Relaxed structures from a DFT study of Zr(NMe2)4 adsorbed on chlorinated monoclinic HfO2(-111), with 2.3 terminal Cl and 6.9 bridging Cl per nm²

They can include metastable forms and reference structures, such as a clean host or a free molecule. Learned potentials proposed many of the starting structures, and made any amorphous part.

A slab (C8Cl24H24Hf36N4O60Zr), relaxed in r2SCAN+rVV10 with the first 42 atoms held:
157
Lattice="11.8704 0 0 -4.9449 11.0328 0 0 0 35" pbc="T T F"
Cl 4.511 2.11 5
Cl -1.092 5.788 5.001
Cl 5.171 9.465 5
Cl -0.351 2.509 5.469
Cl 5.913 6.187 5.468
Cl 0.31 9.863 5.469
Cl 7.944 3.608 5.684
Cl 2.34 7.286 5.684
Cl -3.265 10.963 5.684
Cl 7.888 0.628 5.99
Cl 2.283 4.305 5.99
Cl -3.322 7.982 5.99
O 10.39 0.469 7.192
Hf 9.594 2.335 7.177
O 4.785 4.146 7.191
Hf 3.989 6.012 7.177
O -0.821 7.824 7.192
Hf -1.616 9.69 7.177
Hf 3.752 2.41 7.281
Hf -1.853 6.087 7.281
Hf 4.412 9.765 7.281
O 4.139 0.48 7.472
O -1.466 4.158 7.473
O 4.799 7.835 7.473
Hf 6.124 0.074 7.667
Hf 0.519 3.752 7.667
Hf 6.784 7.429 7.666
O 1.78 2.051 7.759
O 8.045 5.729 7.76
O 2.44 9.406 7.759
Hf 0.452 0.42 7.875
Hf 6.717 4.098 7.874
Hf 1.112 7.775 7.874
O 5.896 2.092 8.122
O 0.29 5.77 8.122
O 6.556 9.447 8.122
O -0.585 2.196 8.509
O 5.681 5.873 8.509
O 0.076 9.551 8.509
O 8.383 2.891 8.671
O 2.777 6.569 8.671
O -2.828 10.246 8.671
O 3.761 2.922 9.388
O -1.845 6.598 9.389
O 4.42 10.276 9.388
O 6.624 0.191 9.748
O 1.019 3.869 9.747
O 7.284 7.544 9.747
O 0.229 0.289 9.985
O 6.495 3.966 9.986
O 0.89 7.644 9.986
Hf 5.44 2.032 10.283
Hf -0.166 5.71 10.284
Hf 6.099 9.387 10.283
O 4.192 0.409 10.449
O -1.413 4.087 10.449
O 4.852 7.764 10.451
Hf -0.273 2.315 10.623
Hf 5.993 5.992 10.623
Hf 0.386 9.671 10.625
Hf 8.528 3.477 10.668
Hf 2.922 7.154 10.667
Hf -2.682 10.833 10.667
O 9.672 1.69 10.83
O 4.067 5.369 10.828
O -1.538 9.046 10.83
Hf 8.429 0.062 10.981
Hf 2.823 3.739 10.979
Hf -2.781 7.416 10.981
O 1.755 1.821 11.292
O 8.022 5.496 11.296
O 2.413 9.176 11.296
O 7.238 1.909 11.517
O 1.633 5.586 11.517
O -3.97 9.263 11.513
O 4.495 2.839 11.884
O -1.107 6.52 11.885
O 5.155 10.195 11.883
O -0.125 2.908 12.64
O 6.145 6.581 12.641
O 0.532 10.26 12.649
O -2.359 10.942 12.749
O 8.847 3.584 12.752
O 3.238 7.264 12.751
O 7.976 0.003 13.145
O 2.372 3.678 13.143
O -3.231 7.354 13.145
Hf 1.547 1.678 13.411
Hf 7.816 5.354 13.413
Hf 2.205 9.034 13.411
O 0.208 0.06 13.496
O 6.473 3.737 13.505
O 0.868 7.411 13.51
Hf 7.733 2.023 13.572
Hf 2.127 5.699 13.572
Hf -3.475 9.38 13.566
O 9.717 1.621 13.817
O 4.113 5.3 13.803
O -1.492 8.974 13.817
Hf 4.5 3.368 13.983
Hf -1.105 7.044 13.991
Hf 5.162 10.722 13.987
O 3.459 1.629 14.13
Hf -1.347 3.438 14.144
O -2.138 5.302 14.118
Hf 4.911 7.122 14.132
O 4.118 8.985 14.117
Hf -0.698 10.797 14.151
Cl 6.641 8.821 15.238
Cl 5.985 1.469 15.268
Cl 0.385 5.146 15.273
Cl 0.335 2.166 15.596
Cl 6.58 5.851 15.608
Cl 0.981 9.517 15.609
Cl 8.58 3.258 15.809
Cl 2.992 6.936 15.815
Cl -2.645 10.601 15.805
Cl 3.782 3.693 16.28
Cl -1.827 7.332 16.296
Cl 4.458 11.014 16.292
H 4.548 0.085 17.62
H -0.885 3.538 17.762
H 5.964 8.629 17.985
H 3.931 1.665 18.127
H 7.729 8.726 18.139
H 1.533 4.052 18.27
H 10.312 2.018 18.372
C 4.179 0.665 18.482
C -0.9 2.852 18.625
C 6.788 8.83 18.687
H -1.372 9.051 18.682
N 0.42 2.379 18.95
N 3.038 0.033 19.086
H 5.024 0.745 19.185
C 1.352 3.463 19.182
H 4.553 10.237 19.226
N 6.666 10.145 19.265
H 2.329 3.076 19.504
H -1.352 3.419 19.455
H 6.752 8.035 19.451
C -1.617 9.713 19.525
Zr 1.138 0.58 19.645
C 5.392 10.318 19.933
H 1.001 4.151 19.966
H -2.486 9.271 20.034
H -0.777 9.682 20.235
H 10.269 0.276 20.4
H 5.237 9.572 20.728
N 1.187 0.896 21.691
H -0.522 2.119 21.666
H -2.02 10.82 22.092
C 0.182 1.678 22.377
C 2.162 0.366 22.617
H 0.633 2.506 22.947
H -0.397 1.073 23.093
H 2.677 1.169 23.167
H -3.245 10.74 23.369

A slab (C8Cl24H24Hf36N4O60Zr), relaxed in r2SCAN+rVV10 with the first 42 atoms held:
157
Lattice="11.8704 0 0 -4.9449 11.0328 0 0 0 35" pbc="T T F"
Cl 4.511 2.11 5
Cl -1.092 5.788 5.001
Cl 5.171 9.465 5
Cl -0.351 2.509 5.469
Cl 5.913 6.187 5.468
Cl 0.31 9.863 5.469
Cl 7.944 3.608 5.684
Cl 2.34 7.286 5.684
Cl -3.265 10.963 5.684
Cl 7.888 0.628 5.99
Cl 2.283 4.305 5.99
Cl -3.322 7.982 5.99
O 10.39 0.469 7.192
Hf 9.594 2.335 7.177
O 4.785 4.146 7.191
Hf 3.989 6.012 7.177
O -0.821 7.824 7.192
Hf -1.616 9.69 7.177
Hf 3.752 2.41 7.281
Hf -1.853 6.087 7.281
Hf 4.412 9.765 7.281
O 4.139 0.48 7.472
O -1.466 4.158 7.473
O 4.799 7.835 7.473
Hf 6.124 0.074 7.667
Hf 0.519 3.752 7.667
Hf 6.784 7.429 7.666
O 1.78 2.051 7.759
O 8.045 5.729 7.76
O 2.44 9.406 7.759
Hf 0.452 0.42 7.875
Hf 6.717 4.098 7.874
Hf 1.112 7.775 7.874
O 5.896 2.092 8.122
O 0.29 5.77 8.122
O 6.556 9.447 8.122
O -0.585 2.196 8.509
O 5.681 5.873 8.509
O 0.076 9.551 8.509
O 8.383 2.891 8.671
O 2.777 6.569 8.671
O -2.828 10.246 8.671
O 3.76 2.921 9.387
O -1.845 6.6 9.388
O 4.42 10.277 9.388
O 6.624 0.19 9.746
O 1.019 3.868 9.747
O 7.284 7.546 9.747
O 0.229 0.289 9.985
O 6.494 3.965 9.986
O 0.89 7.645 9.986
Hf 5.441 2.03 10.279
Hf -0.168 5.711 10.284
Hf 6.098 9.387 10.283
O 4.192 0.409 10.449
O 4.85 7.764 10.448
O -1.413 4.086 10.45
Hf -0.274 2.314 10.624
Hf 5.992 5.993 10.621
Hf 0.387 9.671 10.625
Hf 8.528 3.476 10.667
Hf 2.922 7.155 10.667
Hf -2.682 10.833 10.667
O 9.673 1.69 10.83
O 4.066 5.367 10.828
O -1.537 9.047 10.831
Hf 8.43 0.06 10.982
Hf 2.819 3.74 10.977
Hf -2.781 7.418 10.979
O 1.754 1.819 11.294
O 8.022 5.497 11.29
O 2.413 9.176 11.297
O 7.239 1.906 11.514
O 1.632 5.587 11.516
O -3.97 9.266 11.513
O 4.493 2.837 11.882
O -1.108 6.52 11.884
O 5.156 10.195 11.883
O -0.125 2.902 12.645
O 6.143 6.587 12.634
O 0.534 10.263 12.647
O 8.85 3.585 12.751
O 3.238 7.263 12.75
O -2.361 10.945 12.752
O 7.977 0.001 13.149
O 2.37 3.677 13.139
O -3.23 7.358 13.142
Hf 1.546 1.677 13.412
Hf 7.813 5.359 13.406
Hf 2.208 9.033 13.413
O 0.206 0.057 13.505
O 6.476 3.736 13.48
O 0.867 7.415 13.512
Hf 7.732 2.023 13.57
Hf 2.126 5.699 13.571
Hf -3.476 9.379 13.569
O 9.715 1.62 13.818
O 4.112 5.296 13.801
O -1.491 8.98 13.819
Hf 4.507 3.365 13.961
Hf -1.106 7.047 13.992
Hf 5.161 10.722 13.993
O 3.458 1.633 14.132
Hf -1.356 3.444 14.14
O -2.146 5.308 14.121
Hf 4.913 7.117 14.135
O 4.123 8.983 14.12
Hf -0.691 10.803 14.15
Cl 5.981 1.5 15.265
Cl 0.38 5.142 15.264
Cl 6.65 8.8 15.255
Cl 0.315 2.168 15.607
Cl 6.567 5.816 15.582
Cl 0.994 9.538 15.608
Cl 8.589 3.254 15.82
Cl 2.984 6.93 15.81
Cl -2.65 10.604 15.8
Cl 3.767 3.694 16.273
Cl -1.805 7.344 16.297
Cl 4.489 11.009 16.302
H 4.552 0.417 17.399
H 7.073 0.709 17.871
H 5.977 7.362 17.855
H 7.978 5.824 18.035
H 1.818 2.972 18.145
H 1.076 4.571 18.266
C 4.44 0.927 18.372
H 3.448 1.394 18.363
N 5.477 1.897 18.608
H 4.458 6.843 18.605
C 5.546 6.813 18.708
C 6.775 1.281 18.762
C 1.635 3.803 18.829
N 6.019 5.45 18.765
H 7.544 2.036 18.936
C 7.459 5.383 18.898
H 7.792 4.344 18.986
H 4.427 0.132 19.136
Zr 4.866 3.792 19.201
N 2.867 4.325 19.358
H 6.794 0.583 19.613
H 0.965 3.443 19.626
H 5.821 7.383 19.61
H 7.809 5.918 19.794
H 2.095 6.234 19.855
C 2.619 5.383 20.318
H 3.557 5.767 20.735
N 5.489 3.626 21.166
H 2.006 5.037 21.165
H 5.065 1.57 21.263
H 5.998 5.641 21.46
C 5.376 2.391 21.913
C 5.893 4.713 22.028
H 6.335 2.107 22.374
H 6.861 4.507 22.512
H 4.639 2.47 22.728
H 5.166 4.893 22.836

A slab (C8Cl24H24Hf36N4O60Zr), relaxed in r2SCAN+rVV10 with the first 42 atoms held:
157
Lattice="11.8704 0 0 -4.9449 11.0328 0 0 0 35" pbc="T T F"
Cl 4.511 2.11 5
Cl -1.092 5.788 5.001
Cl 5.171 9.465 5
Cl -0.351 2.509 5.469
Cl 5.913 6.187 5.468
Cl 0.31 9.863 5.469
Cl 7.944 3.608 5.684
Cl 2.34 7.286 5.684
Cl -3.265 10.963 5.684
Cl 7.888 0.628 5.99
Cl 2.283 4.305 5.99
Cl -3.322 7.982 5.99
O 10.39 0.469 7.192
Hf 9.594 2.335 7.177
O 4.785 4.146 7.191
Hf 3.989 6.012 7.177
O -0.821 7.824 7.192
Hf -1.616 9.69 7.177
Hf 3.752 2.41 7.281
Hf -1.853 6.087 7.281
Hf 4.412 9.765 7.281
O 4.139 0.48 7.472
O -1.466 4.158 7.473
O 4.799 7.835 7.473
Hf 6.124 0.074 7.667
Hf 0.519 3.752 7.667
Hf 6.784 7.429 7.666
O 1.78 2.051 7.759
O 8.045 5.729 7.76
O 2.44 9.406 7.759
Hf 0.452 0.42 7.875
Hf 6.717 4.098 7.874
Hf 1.112 7.775 7.874
O 5.896 2.092 8.122
O 0.29 5.77 8.122
O 6.556 9.447 8.122
O -0.585 2.196 8.509
O 5.681 5.873 8.509
O 0.076 9.551 8.509
O 8.383 2.891 8.671
O 2.777 6.569 8.671
O -2.828 10.246 8.671
O 3.761 2.922 9.388
O -1.845 6.599 9.389
O 4.42 10.277 9.387
O 6.625 0.191 9.748
O 1.02 3.869 9.747
O 7.284 7.544 9.747
O 0.229 0.289 9.985
O 6.495 3.967 9.986
O 0.89 7.644 9.986
Hf 5.44 2.032 10.283
Hf -0.167 5.711 10.284
Hf 6.1 9.387 10.282
O 4.193 0.41 10.448
O -1.413 4.087 10.45
O 4.852 7.764 10.451
Hf -0.273 2.316 10.623
Hf 5.993 5.993 10.623
Hf 0.386 9.672 10.626
Hf 8.528 3.478 10.668
Hf 2.922 7.155 10.667
Hf -2.682 10.833 10.666
O 9.673 1.691 10.83
O 4.067 5.368 10.829
O -1.538 9.046 10.828
Hf 8.428 0.063 10.979
Hf 2.823 3.739 10.98
Hf -2.781 7.417 10.982
O 1.755 1.821 11.292
O 8.022 5.497 11.296
O 2.413 9.176 11.295
O 7.238 1.911 11.516
O 1.634 5.585 11.518
O -3.97 9.264 11.511
O 4.496 2.838 11.885
O -1.107 6.521 11.885
O 5.155 10.196 11.881
O -0.122 2.91 12.641
O 6.144 6.583 12.641
O 0.532 10.26 12.649
O -2.357 10.944 12.746
O 8.848 3.587 12.752
O 3.239 7.263 12.75
O 7.976 0.004 13.142
O 2.374 3.678 13.145
O -3.232 7.356 13.146
Hf 1.55 1.676 13.41
Hf 7.816 5.356 13.413
Hf 2.205 9.035 13.41
O 0.207 0.062 13.49
O 6.474 3.738 13.507
O 0.87 7.41 13.512
Hf 7.734 2.024 13.571
Hf 2.129 5.699 13.572
Hf -3.475 9.382 13.568
O 9.719 1.623 13.812
O 4.114 5.301 13.806
O -1.49 8.974 13.811
Hf 4.501 3.368 13.983
Hf -1.103 7.045 13.99
Hf 5.162 10.724 13.982
O 3.458 1.63 14.138
Hf -1.347 3.44 14.141
O -2.138 5.305 14.12
Hf 4.912 7.124 14.133
O 4.119 8.986 14.111
Hf -0.699 10.797 14.154
Cl 6.636 8.829 15.247
Cl 5.987 1.47 15.267
Cl 0.387 5.141 15.273
Cl 0.329 2.159 15.598
Cl 6.587 5.856 15.607
Cl 0.985 9.518 15.607
Cl 8.587 3.26 15.812
Cl 2.995 6.939 15.817
Cl -2.656 10.591 15.79
Cl 3.797 3.701 16.285
Cl -1.811 7.338 16.298
Cl 4.436 11.021 16.281
H 4.525 0.042 17.584
H -0.838 3.428 17.835
H 3.642 1.536 17.93
H 6.071 8.132 17.97
H 7.823 8.281 18.206
H 1.592 3.764 18.327
C 4.02 0.616 18.38
H 10.246 1.961 18.431
C -0.91 2.743 18.695
C 6.853 8.423 18.69
H -1.112 8.972 18.753
H 4.577 9.908 18.936
N 0.373 2.176 19.029
N -1.986 10.888 18.979
H 4.804 0.886 19.107
N 6.687 9.788 19.12
C 1.378 3.198 19.246
H -1.326 3.332 19.527
H 6.78 7.713 19.53
C -1.507 9.637 19.535
Zr 1.027 0.303 19.571
H 2.33 2.754 19.57
C 5.372 10.03 19.684
H 1.076 3.919 20.021
H -2.32 9.092 20.033
H 10.241 0.023 20.07
H -0.714 9.794 20.282
H 5.158 9.355 20.527
N 1.031 0.275 21.642
H 7.726 9.222 21.75
H 1.216 2.349 21.919
C -3.999 10.084 22.408
C 1.162 1.427 22.503
H -3.09 9.903 23.003
H 2.068 1.374 23.128
H 7.025 10.105 23.113
H 0.305 1.521 23.189

A slab (C8Cl24H24Hf36N4O60Zr), relaxed in r2SCAN+rVV10 with the first 42 atoms held:
157
Lattice="11.8704 0 0 -4.9449 11.0328 0 0 0 35" pbc="T T F"
Cl 4.511 2.11 5
Cl -1.092 5.788 5.001
Cl 5.171 9.465 5
Cl -0.351 2.509 5.469
Cl 5.913 6.187 5.468
Cl 0.31 9.863 5.469
Cl 7.944 3.608 5.684
Cl 2.34 7.286 5.684
Cl -3.265 10.963 5.684
Cl 7.888 0.628 5.99
Cl 2.283 4.305 5.99
Cl -3.322 7.982 5.99
O 10.39 0.469 7.192
Hf 9.594 2.335 7.177
O 4.785 4.146 7.191
Hf 3.989 6.012 7.177
O -0.821 7.824 7.192
Hf -1.616 9.69 7.177
Hf 3.752 2.41 7.281
Hf -1.853 6.087 7.281
Hf 4.412 9.765 7.281
O 4.139 0.48 7.472
O -1.466 4.158 7.473
O 4.799 7.835 7.473
Hf 6.124 0.074 7.667
Hf 0.519 3.752 7.667
Hf 6.784 7.429 7.666
O 1.78 2.051 7.759
O 8.045 5.729 7.76
O 2.44 9.406 7.759
Hf 0.452 0.42 7.875
Hf 6.717 4.098 7.874
Hf 1.112 7.775 7.874
O 5.896 2.092 8.122
O 0.29 5.77 8.122
O 6.556 9.447 8.122
O -0.585 2.196 8.509
O 5.681 5.873 8.509
O 0.076 9.551 8.509
O 8.383 2.891 8.671
O 2.777 6.569 8.671
O -2.828 10.246 8.671
O 3.76 2.923 9.388
O -1.846 6.599 9.389
O 4.42 10.275 9.388
O 6.624 0.19 9.748
O 1.019 3.869 9.747
O 7.284 7.545 9.747
O 0.229 0.287 9.986
O 6.495 3.968 9.986
O 0.889 7.644 9.986
Hf 5.438 2.033 10.284
Hf -0.167 5.71 10.284
Hf 6.101 9.385 10.28
O -1.415 4.087 10.448
O 4.192 0.409 10.45
O 4.852 7.764 10.45
Hf -0.273 2.315 10.622
Hf 5.992 5.994 10.626
Hf 0.386 9.669 10.624
Hf 8.527 3.478 10.667
Hf 2.923 7.155 10.668
Hf -2.683 10.832 10.668
O 9.671 1.69 10.829
O 4.068 5.37 10.832
O -1.538 9.046 10.83
Hf 8.425 0.063 10.977
Hf 2.824 3.74 10.98
Hf -2.781 7.416 10.983
O 1.757 1.82 11.291
O 8.019 5.499 11.297
O 2.414 9.175 11.295
O 7.237 1.91 11.516
O 1.635 5.588 11.515
O -3.971 9.261 11.516
O 4.497 2.842 11.884
O -1.109 6.519 11.885
O 5.154 10.193 11.882
O -0.123 2.91 12.636
O 6.139 6.585 12.648
O 0.535 10.257 12.645
O 8.844 3.586 12.751
O 3.244 7.267 12.753
O -2.361 10.94 12.752
O 7.975 0 13.139
O 2.375 3.681 13.143
O -3.234 7.356 13.15
Hf 1.547 1.681 13.408
Hf 7.814 5.356 13.414
Hf 2.207 9.033 13.413
O 0.211 0.058 13.483
O 6.472 3.738 13.512
O 0.868 7.412 13.507
Hf 7.731 2.022 13.572
Hf 2.13 5.702 13.57
Hf -3.478 9.378 13.572
O 9.717 1.619 13.802
O 4.115 5.303 13.821
O -1.495 8.976 13.819
Hf 4.5 3.369 13.993
Hf -1.103 7.045 13.994
Hf 5.167 10.721 13.963
O 3.459 1.63 14.121
Hf -1.352 3.44 14.136
O -2.141 5.305 14.12
O 4.119 8.988 14.13
Hf -0.696 10.8 14.14
Hf 4.914 7.126 14.15
Cl 5.984 1.463 15.264
Cl 0.387 5.125 15.258
Cl 6.64 8.857 15.269
Cl 0.299 2.139 15.585
Cl 6.6 5.864 15.61
Cl 0.974 9.521 15.607
Cl 8.584 3.254 15.808
Cl 2.965 6.929 15.807
Cl -2.62 10.611 15.821
Cl 9.362 0.017 16.272
Cl 3.802 3.664 16.298
Cl -1.783 7.33 16.302
H 5.277 7.781 17.467
H -0.464 3.745 17.81
H 7.783 8.201 17.904
H 1.61 2.297 18.063
H 2.48 10.258 18.145
H 6.612 0.79 18.241
C 5.145 8.306 18.43
H 4.135 8.733 18.414
H 9.916 3.193 18.591
N 6.142 9.322 18.647
C -0.865 3.201 18.681
C 7.198 0.053 18.818
N -0.345 1.858 18.766
C 7.465 8.762 18.795
C 1.094 1.843 18.921
H 1.461 0.817 19.02
H -3.667 9.55 18.965
Zr 10.417 0.171 19.216
H 5.164 7.527 19.21
N 8.401 0.635 19.355
H -0.599 3.803 19.566
H 7.52 8.066 19.647
H 1.592 10.704 19.612
H 1.41 2.394 19.82
H 7.542 2.514 19.822
C 8.097 1.691 20.299
H 9.012 2.118 20.723
H 7.488 1.329 21.142
N 11.03 0.056 21.189
H 5.77 9.014 21.312
H -0.44 2.098 21.456
C -0.501 1.175 22.036
C 6.032 9.86 21.952
H 7.001 9.634 22.424
H 0.471 1.027 22.532
H 10.626 1.329 22.835
H 5.286 9.912 22.761
